Relaxed point defects in AgAu2O15Sc6Ga3 (Cm)

Each is one defect in a periodic cell, named by the atoms that it adds and removes. Nearby atoms may have rearranged, and its site needn't be the most stable one. Unless it was free, the lattice is the bulk crystal's, which may come from another functional.

O in place of one Sc atom (Ag3Au6Ga9O46Sc17, charge -2, atomic moments summing to 0.9 μB), loosely relaxed in r2SCAN:
81
Lattice="8.4762 -4.8945 -0.0141 8.4762 4.8945 -0.0141 -0.0198 0 11.9671" pbc="T T T"
Au 12.253 -1.633 -0.022
Ag 15.078 0.017 -0.023
Au 9.494 -3.446 0.073
Au 6.369 -1.658 0.1
Ag 9.72 0.461 0.079
O 12.145 -1.636 2.006
O 6.589 1.549 1.986
O 12.265 1.552 2.003
O 9.324 3.277 1.964
O 9.425 -3.317 2.087
O 6.516 -1.628 2.113
O 9.443 0.015 2.089
O 3.798 0.063 2.08
O 15.091 0.051 2.066
Sc 2.815 -1.622 2.807
Sc 14.105 -1.635 2.797
Sc 8.464 -1.633 2.917
Sc 8.456 1.611 3.032
Sc 16.916 -0.005 3.143
Sc 5.614 -0.006 3.196
Sc 11.27 -0.014 3.16
Sc 2.816 1.607 3.18
Sc 14.124 1.609 3.162
O 7.564 -3.193 4.026
O 4.559 -1.666 3.996
O 10.28 -1.646 4.019
O 1.918 -0.127 3.993
O 13.219 -0.118 3.984
O 7.581 -0.02 4.023
O 4.758 1.747 4.009
O 10.36 1.736 3.971
O 7.431 3.197 3.985
O 5.614 -0.023 5.698
O 11.293 0.014 5.732
O 2.818 1.589 5.708
O 14.103 1.619 5.69
O 8.463 4.872 5.713
Ga 13.178 -0.012 5.931
O 8.48 1.637 5.922
Ga 10.355 1.636 5.918
Ga 7.512 3.257 5.924
Ga 7.532 -3.259 6.014
Ga 4.689 -1.65 5.956
O 8.472 -1.636 6.039
Ga 10.342 -1.65 5.989
Ga 1.864 -0.023 5.952
Ga 7.519 -0.024 5.991
Ga 4.693 1.613 5.985
O 11.286 3.251 6.14
O 5.634 3.252 6.153
O 7.38 -3.516 7.838
O 10.659 -1.659 7.821
O 7.324 0.185 7.836
O 4.791 -1.66 7.86
O 1.802 0.06 7.861
O 13.141 0.066 7.85
O 4.654 1.538 7.893
O 10.347 1.528 7.866
O 7.581 3.297 7.857
Sc 8.401 1.63 8.722
Sc 5.645 3.249 8.743
Sc 2.823 -1.629 8.802
Sc 11.343 -0.064 8.847
Sc 8.438 -4.835 8.991
Sc 5.707 -3.256 8.978
Sc 11.231 -3.277 8.978
Sc 5.672 -0.062 9.021
O 12.3 -1.637 9.918
O 3.713 -0.073 9.85
O 15.002 -0.088 9.87
O 9.491 0.196 9.938
O 12.186 1.63 9.89
O 6.59 1.686 9.896
O 9.438 3.194 9.855
O 9.553 -3.567 10.07
O 6.231 -1.682 10.097
O 8.815 -0.905 10.472
Ag 3.752 0.028 11.943
Au 6.576 1.627 11.921
Au 12.259 1.615 11.924
Au 9.367 3.289 11.887

O in place of one Ga atom (Ag3Au6Ga8O46Sc18, charge -1), loosely relaxed in r2SCAN:
81
Lattice="8.4762 -4.8945 -0.0141 8.4762 4.8945 -0.0141 -0.0198 0 11.9671" pbc="T T T"
Au 6.576 -1.616 0.023
Ag 3.82 -0.042 0.013
Ag 9.428 -0.022 0.013
Au 12.226 1.616 -0.016
Au 9.426 3.275 0.021
Au 6.551 1.618 0.08
O 9.294 -3.349 1.974
O 12.167 -1.606 1.99
O 15.086 0.017 2.043
O 12.21 1.526 2.006
O 9.308 3.278 2.048
O 6.481 -1.605 2.061
O 3.837 0.029 2.102
O 9.453 0.027 2.091
O 6.48 1.535 2.137
Sc 11.18 -3.294 2.778
Sc 14.117 -1.582 2.843
Sc 11.284 3.244 2.849
Sc 8.427 -1.612 2.893
Sc 14.088 1.606 3.024
Sc 8.443 1.601 3.107
Sc 11.255 -0.016 3.209
Sc 16.889 -0.023 3.214
Sc 5.612 -0.079 3.389
O 7.51 -3.181 4.026
O 4.544 -1.769 4.016
O 10.278 -1.75 3.994
O 7.632 -0.072 4.011
O 13.232 -0.084 4.012
O 1.948 -0.027 3.999
O 10.362 1.733 4.022
O 7.399 3.22 4.036
O 4.444 1.726 4.083
O 4.204 2.065 5.462
O 5.704 -0.142 5.597
O 11.284 -0.002 5.724
O 0.037 0.003 5.758
Ga 10.341 -1.614 5.948
Ga 1.922 -0.052 5.938
O 8.472 1.613 5.853
O 14.118 1.627 5.939
Ga 7.521 -3.267 5.976
Ga 4.734 -1.629 6.004
Ga 7.477 0.007 6.015
Ga 13.191 -0.01 5.975
O 2.856 1.63 5.988
Ga 10.348 1.62 5.993
Ga 7.558 3.256 6.011
O 8.471 -1.626 6.147
O 11.316 3.233 6.17
O 14.293 -1.395 6.385
O 7.532 -3.339 7.91
O 4.806 -1.595 7.945
O 10.442 -1.603 7.883
O 1.829 0.073 7.872
O 7.469 0.074 7.942
O 13.029 0.126 7.928
O 10.325 1.55 7.92
O 7.761 3.233 7.957
O 4.734 1.563 8.09
Sc 5.668 3.271 8.596
Sc 2.844 -1.613 8.764
Sc 8.485 -1.622 8.769
Sc 2.908 1.628 8.915
Sc 0.005 -0.005 9.04
Sc 11.291 0.003 9.047
Sc 14.126 1.618 8.952
Sc 5.62 0.054 9.056
Sc 8.489 1.623 9.056
O 15.044 -0.042 9.819
O 9.427 -3.209 9.898
O 12.293 -1.61 9.912
O 3.69 -0.071 9.906
O 9.38 -0.07 9.899
O 12.221 1.707 9.932
O 6.662 -1.664 9.957
O 6.629 1.694 10.013
O 9.519 3.268 9.964
Au 9.349 -3.283 11.912
Au 12.228 -1.606 11.925
Ag 15.054 -0.035 11.906

O in place of one Ga atom (Ag3Au6Ga8O46Sc18, charge -3), loosely relaxed in r2SCAN:
81
Lattice="8.4762 -4.8945 -0.0141 8.4762 4.8945 -0.0141 -0.0198 0 11.9671" pbc="T T T"
Au 9.419 -3.263 0
Au 6.566 -1.591 0.045
Ag 9.434 0.006 0.004
Ag 15.056 -0.012 -0.02
Au 12.224 1.632 -0.01
O 12.192 -1.566 1.942
O 6.592 1.567 1.945
O 9.376 -3.306 2.021
O 3.819 -0.045 2.01
O 12.203 1.531 1.996
O 9.359 3.339 1.999
O 6.566 -1.605 2.07
O 9.504 -0.03 2.056
O 15.113 0 2.055
Sc 2.826 -1.628 2.879
Sc 2.901 1.599 2.943
Sc 8.472 1.61 2.878
Sc 5.625 3.197 2.928
Sc 8.488 -1.618 3.028
Sc 14.114 1.602 2.988
Sc 11.288 -0.023 3.187
Sc 16.919 0.002 3.183
Sc 5.628 -0.021 3.346
O 4.683 1.691 3.873
O 7.496 -3.21 4.012
O 4.528 -1.805 3.975
O 10.383 -1.74 4
O 13.241 -0.069 3.991
O 1.968 -0.01 4.012
O 7.715 0.078 3.96
O 10.309 1.72 4.003
O 7.482 3.163 4.002
O 5.859 -0.4 5.431
O 11.28 0.009 5.74
O 16.938 0.001 5.713
O 8.489 -1.632 5.91
Ga 13.177 -0.019 5.949
Ga 10.341 1.645 5.949
O 14.122 1.597 5.939
Ga 7.49 3.264 5.946
Ga 7.526 -3.252 5.994
Ga 4.698 -1.668 5.967
Ga 10.363 -1.65 5.966
Ga 1.886 0.033 5.951
Ga 7.532 -0.004 5.969
O 2.81 -1.618 6.134
O 8.46 1.641 6.095
O 11.097 -3.255 6.335
O 14.212 -1.443 6.34
O 5.099 0.905 7.117
O 7.555 -3.267 7.937
O 4.758 -1.664 7.917
O 10.279 -1.444 7.944
O 1.687 -0.076 7.944
O 7.514 -0.052 7.916
O 13.024 0.164 7.935
O 10.382 1.57 7.901
O 7.685 3.357 7.943
O 4.603 1.828 8.137
Sc 11.148 -3.252 8.623
Sc 14.176 -1.465 8.607
Sc 2.811 -1.608 8.783
Sc 8.467 1.635 8.81
Sc 5.628 -3.223 8.941
Sc 5.577 0.085 8.928
Sc 8.441 -1.576 8.959
Sc 11.265 0.024 9.074
Sc 8.463 4.888 9.099
O 3.651 0.007 9.786
O 6.631 1.722 9.848
O 9.429 -3.206 9.937
O 12.232 -1.624 9.862
O 15.007 0.025 9.867
O 9.335 0.06 9.92
O 12.223 1.733 9.948
O 9.453 3.206 9.944
O 6.563 -1.601 9.974
Au 12.206 -1.599 11.879
Ag 3.76 0.022 11.883
Au 6.583 1.635 11.882
Au 9.396 3.279 11.949

O in place of one Ga atom (Ag3Au6Ga8O46Sc18, charge -5), loosely relaxed in r2SCAN:
81
Lattice="8.4762 -4.8945 -0.0141 8.4762 4.8945 -0.0141 -0.0198 0 11.9671" pbc="T T T"
Au 9.448 -3.247 -0.008
Au 6.624 -1.655 0.031
Ag 3.795 -0.004 0.007
Ag 15.106 -0.003 0.037
Au 6.623 1.646 0.044
Au 9.446 3.246 -0.006
O 9.41 0.004 1.901
O 12.314 1.643 1.944
O 9.426 -3.284 2.011
O 12.314 -1.647 1.952
O 9.426 3.284 2.013
O 6.555 -1.616 2.058
O 3.913 -0.006 2.074
O 15.13 -0.007 2.115
O 6.552 1.616 2.069
Sc 11.286 -0.002 2.773
Sc 8.515 -1.616 2.858
Sc 8.511 1.618 2.862
Sc 2.845 -1.588 3.017
Sc 2.845 1.582 3.014
Sc 5.673 -0.003 3.229
Sc 14.214 1.513 3.24
Sc 14.212 -1.516 3.271
Sc 16.939 0 3.506
O 2.008 -0.002 3.886
O 10.368 -1.622 3.972
O 7.681 -0.001 4.023
O 12.804 -0.001 3.989
O 10.368 1.618 3.972
O 7.693 -2.936 4.078
O 4.693 -1.709 4.069
O 4.685 1.691 4.066
O 7.691 2.947 4.082
O 14.965 0.02 4.59
O 0.177 -0.006 5.786
O 5.702 -0.004 5.75
Ga 10.434 -1.643 5.913
Ga 13.325 -0.003 5.868
Ga 10.435 1.636 5.914
Ga 7.619 -3.371 5.978
Ga 4.705 -1.6 6.031
Ga 7.597 -0.005 5.971
Ga 4.705 1.592 6.034
Ga 7.627 3.357 5.988
O 11.355 -0.003 6.11
O 5.7 3.159 6.141
O 5.694 -3.169 6.206
O 8.54 -1.625 6.212
O 8.542 1.617 6.21
O 11.396 -3.152 6.269
O 11.395 3.146 6.265
O 7.417 -0.002 7.942
O 13.233 -0.018 7.892
O 7.615 -3.363 7.953
O 10.392 -1.585 7.971
O 4.852 -1.5 8.008
O 4.861 1.511 8.008
O 10.392 1.581 7.973
O 7.6 3.351 7.956
O 1.796 -0.003 8.123
Sc 2.846 -1.587 8.668
Sc 2.846 1.581 8.664
Sc 5.7 -3.28 8.806
Sc 8.51 -1.63 8.755
Sc 8.51 1.621 8.759
Sc 11.323 -0.004 8.893
Sc 5.7 3.273 8.852
Sc 0.065 -0.003 9.118
Sc 5.663 -0.003 9.191
O 9.387 -0.004 9.797
O 9.451 -3.166 9.945
O 12.308 -1.659 9.871
O 3.745 0.001 9.917
O 15.034 0.003 9.923
O 12.317 1.651 9.86
O 9.449 3.159 9.946
O 6.684 -1.707 9.971
O 6.687 1.694 9.984
Ag 9.375 0.001 11.826
Au 12.305 -1.651 11.896
Au 12.312 1.643 11.886

O in place of one Ga atom (Ag3Au6Ga8O46Sc18, charge -2, atomic moments summing to 0.9 μB), loosely relaxed in r2SCAN:
81
Lattice="8.4762 -4.8945 -0.0141 8.4762 4.8945 -0.0141 -0.0198 0 11.9671" pbc="T T T"
Au 6.582 -1.627 0.03
Ag 9.415 0 0.04
Au 12.245 1.618 0.03
Au 6.577 1.613 0.058
Au 9.413 3.254 0.069
O 9.354 -3.351 1.947
O 12.172 -1.586 1.947
O 15.135 0.064 2.042
O 12.238 1.531 2.046
O 6.51 -1.627 2.07
O 3.849 0.027 2.074
O 9.481 0.035 2.106
O 6.558 1.539 2.095
O 9.318 3.289 2.088
Sc 14.154 -1.574 2.748
Sc 11.227 -3.288 2.809
Sc 2.824 -1.631 2.876
Sc 8.469 -1.624 2.868
Sc 14.113 1.602 3.107
Sc 11.277 -0.023 3.23
Sc 16.923 -0.011 3.24
Sc 8.466 1.608 3.166
Sc 5.652 -0.08 3.357
O 4.643 1.766 3.94
O 7.557 -3.165 4.031
O 10.307 -1.775 3.991
O 4.554 -1.742 4.001
O 7.663 -0.092 4
O 13.258 -0.109 3.993
O 1.981 0.01 4.012
O 10.384 1.738 4.028
O 7.384 3.222 4.025
O 4.394 2.17 5.241
O 5.716 -0.152 5.566
O 11.273 -0.01 5.696
O 8.472 4.867 5.72
O 8.469 1.609 5.8
O 14.11 1.631 5.846
Ga 10.355 -1.664 5.947
Ga 7.527 -3.272 5.993
Ga 4.716 -1.611 6.008
Ga 1.877 -0.033 5.975
Ga 7.478 -0.007 6.014
Ga 13.167 -0.011 5.966
Ga 10.352 1.618 6.015
Ga 7.537 3.242 6.017
O 11.305 3.243 6.137
O 8.461 -1.625 6.166
O 11 -3.302 6.386
O 14.292 -1.348 6.441
O 7.511 -3.36 7.918
O 4.787 -1.613 7.94
O 10.382 -1.449 7.93
O 7.451 0.075 7.938
O 12.995 0.161 7.929
O 10.314 1.549 7.938
O 1.727 -0.131 7.97
O 4.765 1.552 8.033
O 7.735 3.212 7.97
Sc 14.111 -1.626 8.594
Sc 2.841 1.613 8.611
Sc 2.822 -1.635 8.835
Sc 8.469 -1.612 8.773
Sc 8.463 1.604 9.045
Sc 14.113 1.618 8.96
Sc 11.269 -0.007 9.103
Sc 5.586 0.062 9.055
Sc 8.467 4.858 9.082
O 15.001 -0.051 9.84
O 9.433 -3.208 9.853
O 12.267 -1.667 9.859
O 9.339 -0.055 9.948
O 3.665 -0.031 9.864
O 6.641 -1.66 9.97
O 6.602 1.685 10.003
O 12.234 1.703 9.984
O 9.472 3.21 10.026
Au 9.399 -3.282 11.875
Au 12.216 -1.629 11.876
Ag 3.78 0.021 11.943
Ag 15.057 -0.004 11.918

O in place of one Au atom (Ag3Au5Ga9O46Sc18, charge +1), loosely relaxed in r2SCAN:
81
Lattice="8.4762 -4.8945 -0.0141 8.4762 4.8945 -0.0141 -0.0198 0 11.9671" pbc="T T T"
Au 6.575 -1.585 0.004
Au 12.315 -1.569 -0.017
Ag 3.816 -0.031 0.001
Ag 9.418 0.081 -0.01
Au 6.611 1.67 -0.008
Au 12.232 1.652 -0.01
O 6.544 -1.566 2.015
O 12.229 -1.555 1.991
O 9.473 0.017 2.036
O 15.111 0.017 2.029
O 6.558 1.607 2.016
O 12.204 1.602 2.009
O 9.399 3.303 1.972
O 9.381 -3.296 2.106
O 3.819 0.005 2.072
Sc 11.242 -3.268 2.909
Sc 8.504 -1.661 2.921
Sc 5.652 -3.259 2.961
Sc 2.828 -1.602 2.975
Sc 14.133 -1.607 2.961
Sc 8.471 1.631 2.963
Sc 8.485 -4.82 3.126
Sc 5.624 0.014 3.211
Sc 11.281 0.008 3.195
O 10.341 -1.676 4.041
O 7.606 0.016 4.025
O 13.252 0.021 4.035
O 4.664 1.733 4.033
O 10.316 1.721 4.04
O 7.507 3.197 4.034
O 7.458 -3.169 4.053
O 4.665 -1.714 4.053
O 1.967 -0.013 4.064
O 8.472 -4.875 5.803
O 5.638 0.004 5.772
O 11.289 0.001 5.798
Ga 7.532 -3.252 5.997
Ga 4.705 -1.631 5.996
Ga 10.354 -1.63 5.99
Ga 1.875 0.003 6.003
Ga 7.525 0.003 5.955
Ga 13.174 0.006 5.976
Ga 4.706 1.645 5.961
Ga 10.355 1.636 5.983
Ga 7.538 3.275 5.971
O 8.477 -1.62 6.108
O 14.129 -1.619 6.113
O 2.822 1.636 6.146
O 8.47 1.632 6.138
O 5.649 -3.264 6.164
O 2.821 -1.626 6.155
O 4.752 -1.555 7.949
O 7.421 -0.014 7.926
O 13.058 -0.001 7.924
O 4.753 1.563 7.929
O 10.406 1.555 7.933
O 7.589 3.355 7.94
O 7.591 -3.311 7.97
O 10.374 -1.592 7.979
O 1.772 0.012 7.975
Sc 2.826 -1.621 8.83
Sc 8.438 -1.577 8.838
Sc 14.128 -1.61 8.799
Sc 2.875 1.607 8.816
Sc 8.47 1.628 8.792
Sc 14.116 1.618 8.804
Sc 5.627 0.006 9.083
Sc 11.278 -0.003 9.075
Sc 16.923 0.004 9.119
O 12.295 -1.672 9.942
O 3.701 0.01 9.899
O 9.34 0.021 9.909
O 14.936 -0.009 9.866
O 6.62 1.691 9.934
O 12.262 1.687 9.937
O 9.455 3.147 9.929
O 9.492 -3.153 10.049
O 6.608 -1.674 9.958
O 8.91 -4.057 11.023
Ag 15.035 0.01 11.927
Au 9.43 3.22 11.927

O in place of one Au atom (Ag3Au5Ga9O46Sc18, charge +3), loosely relaxed in r2SCAN:
81
Lattice="8.4762 -4.8945 -0.0141 8.4762 4.8945 -0.0141 -0.0198 0 11.9671" pbc="T T T"
Ag 9.496 0.09 -0.005
Au 6.629 1.568 -0.003
Au 9.415 3.195 -0.008
O 6.597 -1.583 1.941
O 12.255 -1.575 1.971
O 3.865 -0.032 2.022
O 9.503 0.006 2.028
O 15.127 -0.011 1.954
O 6.595 1.567 1.998
O 12.242 1.582 1.985
O 9.414 3.266 1.992
O 9.417 -3.323 2.084
Sc 8.543 -1.686 2.912
Sc 2.8 1.612 2.891
Sc 14.143 1.617 2.935
Sc 2.852 -1.633 2.96
Sc 8.509 1.61 3.002
Sc 5.672 3.26 2.962
Sc 8.529 -4.846 3.101
Sc 5.657 -0.012 3.203
Sc 11.313 -0.01 3.173
O 7.479 -3.191 4.023
O 4.691 -1.732 4.035
O 10.371 -1.702 4.036
O 2.004 -0.023 4.048
O 7.629 -0.029 4.011
O 13.283 0.007 4.014
O 4.686 1.706 4.005
O 10.37 1.701 4.04
O 7.511 3.202 4.004
O 0.011 0.01 5.831
O 5.653 -0.001 5.764
O 11.297 -0.01 5.833
Ga 7.541 0.004 5.937
Ga 4.732 1.646 5.918
Ga 7.545 3.267 5.934
Ga 7.534 -3.26 5.966
Ga 4.709 -1.632 5.978
Ga 10.363 -1.641 5.978
Ga 1.884 0.012 5.986
Ga 13.183 0.003 5.962
Ga 10.368 1.637 5.989
O 8.485 -1.63 6.148
O 8.483 1.635 6.08
O 5.666 3.277 6.111
O 5.655 -3.267 6.163
O 2.819 -1.609 6.193
O 2.85 1.63 6.184
O 4.749 -1.558 7.94
O 7.446 0.022 7.913
O 13.084 -0.01 7.935
O 4.799 1.575 7.898
O 7.585 3.324 7.931
O 7.585 -3.321 7.966
O 10.366 -1.628 8.013
O 1.763 0.07 8.032
O 10.398 1.561 7.954
Sc 2.971 1.625 8.712
Sc 2.823 -1.611 8.833
Sc 8.419 -1.565 8.762
Sc 14.133 -1.617 8.796
Sc 8.491 1.622 8.844
Sc 14.097 1.628 8.779
Sc 5.638 0.015 9.025
Sc 8.41 4.845 9.012
Sc 11.284 -0.009 9.068
O 12.293 -1.708 9.921
O 6.574 -1.608 9.926
O 3.728 0.034 9.906
O 9.346 -0.007 9.927
O 14.975 -0.032 9.905
O 12.272 1.688 9.929
O 6.619 1.671 9.958
O 9.425 3.216 9.952
O 8.806 -3.176 10.423
O 8.088 -3.176 11.604
Au 12.316 -1.599 11.934
Au 6.612 -1.497 11.907
Ag 3.921 -0.101 11.948
Ag 15.061 -0.098 11.909
Au 12.268 1.627 11.943

O in place of one Au atom (Ag3Au5Ga9O46Sc18, charge -1), loosely relaxed in r2SCAN:
81
Lattice="8.4762 -4.8945 -0.0141 8.4762 4.8945 -0.0141 -0.0198 0 11.9671" pbc="T T T"
Au 6.51 -1.588 0.035
Ag 9.441 0.048 0.037
Au 12.251 1.629 -0.011
Au 9.428 3.228 -0.002
O 12.223 -1.568 1.97
O 15.099 -0.018 2.029
O 6.542 1.601 1.997
O 12.181 1.606 2.02
O 9.409 3.313 2.018
O 9.344 -3.263 2.145
O 6.593 -1.567 2.061
O 3.807 -0.024 2.078
O 9.449 -0.035 2.114
Sc 11.242 -3.265 2.851
Sc 14.127 -1.618 2.944
Sc 8.465 1.619 2.929
Sc 14.132 1.623 2.884
Sc 2.818 -1.609 3.028
Sc 8.468 -4.842 3.101
Sc 8.499 -1.662 3.116
Sc 5.63 0.003 3.182
Sc 11.274 0.001 3.171
O 4.698 -1.729 4.048
O 13.249 0.021 4.017
O 4.656 1.71 4.025
O 10.286 1.694 4.041
O 7.503 3.178 4.036
O 7.403 -3.251 4.055
O 10.434 -1.708 4.053
O 1.955 0.024 4.058
O 7.562 0.088 4.051
O 8.473 -4.882 5.811
O 8.483 -1.634 5.823
O 5.641 -0.008 5.804
O 11.291 0.019 5.786
Ga 13.177 0.009 5.946
Ga 4.714 1.643 5.934
Ga 7.543 -3.257 6.011
O 2.822 -1.632 6.019
Ga 4.702 -1.641 5.988
Ga 10.359 -1.62 6.002
Ga 1.873 -0.005 5.994
Ga 7.531 -0.015 6.004
Ga 10.354 1.642 5.99
Ga 7.541 3.274 5.966
O 14.132 -1.615 6.074
O 5.661 -3.268 6.202
O 2.83 1.63 6.203
O 8.468 1.626 6.188
O 4.698 -1.564 7.922
O 10.32 -1.54 7.918
O 1.795 -0.05 7.936
O 7.493 -0.105 7.939
O 13.055 -0.013 7.89
O 4.798 1.574 7.881
O 10.43 1.597 7.937
O 7.59 3.362 7.932
O 7.649 -3.245 7.956
Sc 2.882 1.614 8.685
Sc 14.143 -1.607 8.804
Sc 8.481 1.613 8.77
Sc 14.116 1.62 8.769
Sc 2.826 -1.607 8.946
Sc 5.642 0 9.02
Sc 8.466 -4.855 9.138
Sc 11.281 -0.014 9.051
Sc 8.467 -1.684 9.158
O 14.93 -0.01 9.816
O 12.277 -1.699 9.871
O 3.739 0.041 9.854
O 9.37 0.039 9.925
O 6.639 1.667 9.895
O 12.282 1.658 9.928
O 9.421 3.214 9.947
O 9.775 -3.197 9.99
O 6.47 -1.646 9.968
O 8.459 -3.318 10.604
Au 12.247 -1.629 11.903
Ag 3.804 0.01 11.947
Ag 14.973 -0.032 11.909
Au 6.579 1.628 11.929

O in place of one Au atom (Ag3Au5Ga9O46Sc18, charge -3), loosely relaxed in r2SCAN:
81
Lattice="8.4762 -4.8945 -0.0141 8.4762 4.8945 -0.0141 -0.0198 0 11.9671" pbc="T T T"
Ag 9.509 -2.855 -0.006
Ag 14.779 -0.063 -0.012
Au 12.285 1.611 0.009
Au 9.527 3.003 0.045
O 6.641 -1.593 2.011
O 12.263 -1.583 2.016
O 6.583 1.594 2.017
O 9.411 -3.282 2.116
O 9.511 -0.05 2.098
O 15.151 -0.035 2.115
O 12.229 1.59 2.055
O 9.467 3.292 2.079
O 3.847 -0.045 2.15
Sc 5.7 -3.287 2.905
Sc 2.858 1.575 2.899
Sc 8.529 1.614 2.905
Sc 8.532 -1.65 3.025
Sc 5.705 3.268 3.003
Sc 2.879 -1.594 3.079
Sc 5.635 -0.011 3.136
Sc 0.033 0.008 3.168
Sc 11.316 -0.006 3.202
O 4.794 -1.754 4.046
O 10.407 -1.73 4.046
O 7.632 0.031 4.039
O 13.3 0.014 4.025
O 4.697 1.71 4.048
O 10.309 1.66 4.038
O 7.495 -3.21 4.065
O 1.96 0.043 4.076
O 7.562 3.15 4.06
O 11.343 0.009 5.69
O 0.033 -0.008 5.804
O 5.669 -0.005 5.76
O 2.878 -1.624 5.883
Ga 13.218 -0.004 5.948
Ga 7.585 -3.278 6.016
Ga 4.754 -1.636 6.002
O 8.516 -1.633 6.024
Ga 10.415 -1.638 5.957
Ga 7.554 -0.001 5.965
Ga 4.747 1.63 5.983
Ga 10.417 1.636 5.98
O 5.701 3.266 6.048
Ga 7.587 3.263 6.018
Ga 1.903 -0.021 6.06
O 5.695 -3.272 6.168
O 2.862 1.603 6.157
O 8.526 1.623 6.171
O 10.466 -1.49 7.84
O 13.067 -0.028 7.849
O 7.633 -3.317 7.942
O 4.724 -1.55 7.917
O 7.44 -0.02 7.886
O 4.826 1.574 7.903
O 10.523 1.607 7.877
O 1.838 -0.09 7.979
O 7.606 3.343 7.956
Sc 5.691 -3.291 8.748
Sc 8.535 1.631 8.736
Sc 8.544 -1.626 8.815
Sc 2.864 1.587 8.828
Sc 5.695 3.287 8.84
Sc 11.323 0.004 9.039
Sc 2.878 -1.59 9.052
Sc 5.639 0.007 9.102
Sc 8.498 -4.865 9.43
O 9.603 -3.032 9.786
O 9.398 0.02 9.817
O 14.85 0.022 9.773
O 6.645 -1.687 9.912
O 12.296 -1.673 9.91
O 3.769 0.044 9.898
O 12.345 1.645 9.938
O 6.669 1.673 9.918
O 9.524 3.001 9.944
O 8.484 -4.784 11.357
Au 6.656 -1.647 11.941
Au 12.248 -1.618 11.942
Ag 9.457 0.079 11.937
Au 6.632 1.646 11.946

O in place of one Au atom (Ag3Au5Ga9O46Sc18, charge -2, atomic moments summing to 0.9 μB), loosely relaxed in r2SCAN:
81
Lattice="8.4762 -4.8945 -0.0141 8.4762 4.8945 -0.0141 -0.0198 0 11.9671" pbc="T T T"
Au 12.274 -1.615 -0.018
Ag 14.825 -0.013 -0.012
Au 12.276 1.615 0.01
Au 9.526 3.008 0.003
O 6.627 -1.593 2.008
O 12.255 -1.579 2.015
O 6.582 1.596 2.016
O 12.222 1.594 2.045
O 9.461 3.275 2.035
O 9.409 -3.269 2.08
O 3.839 -0.037 2.145
O 9.506 -0.03 2.074
O 15.139 -0.026 2.093
Sc 5.693 -3.281 2.919
Sc 2.856 1.581 2.906
Sc 8.517 1.613 2.925
Sc 8.525 -1.643 3.002
Sc 5.696 3.269 2.998
Sc 2.878 -1.591 3.064
Sc 0.027 0.014 3.143
Sc 5.626 -0.006 3.134
Sc 11.314 -0.005 3.206
O 4.779 -1.749 4.045
O 10.384 -1.718 4.043
O 7.632 0.021 4.036
O 13.295 0.015 4.026
O 4.695 1.718 4.048
O 10.309 1.667 4.038
O 7.561 3.166 4.049
O 7.506 -3.208 4.053
O 1.942 0.038 4.056
O 11.343 0.006 5.712
O 0.031 -0.007 5.807
O 5.663 -0.001 5.765
O 2.872 -1.617 5.903
Ga 7.583 -3.279 6.007
Ga 4.75 -1.635 6
Ga 10.41 -1.64 5.961
Ga 1.898 -0.014 6.045
Ga 7.548 -0.003 5.962
Ga 13.22 -0.002 5.958
Ga 4.744 1.635 5.988
Ga 10.413 1.639 5.979
Ga 7.586 3.268 6.011
O 8.512 -1.634 6.06
O 2.858 1.603 6.143
O 5.703 3.269 6.062
O 5.696 -3.27 6.162
O 8.518 1.624 6.172
O 7.635 -3.34 7.946
O 4.733 -1.559 7.924
O 10.465 -1.513 7.861
O 7.434 -0.018 7.892
O 13.09 -0.023 7.876
O 4.814 1.582 7.918
O 10.514 1.601 7.884
O 1.821 -0.076 7.984
O 7.615 3.352 7.961
Sc 8.525 1.616 8.723
Sc 5.701 -3.289 8.765
Sc 8.532 -1.626 8.793
Sc 2.867 1.588 8.851
Sc 5.701 3.285 8.852
Sc 2.892 -1.593 9.026
Sc 11.322 0.002 9.04
Sc 5.636 0.008 9.108
Sc 0.043 0.012 9.377
O 9.553 -3.06 9.817
O 9.393 0.015 9.829
O 14.919 0.021 9.814
O 6.649 -1.689 9.915
O 12.299 -1.672 9.922
O 3.759 0.035 9.899
O 12.341 1.646 9.946
O 6.672 1.673 9.923
O 9.513 3.013 9.933
O 0.192 0.031 11.447
Ag 9.487 -2.863 11.943
Au 6.647 -1.65 11.943
Ag 9.455 0.059 11.935
Au 6.627 1.642 11.95
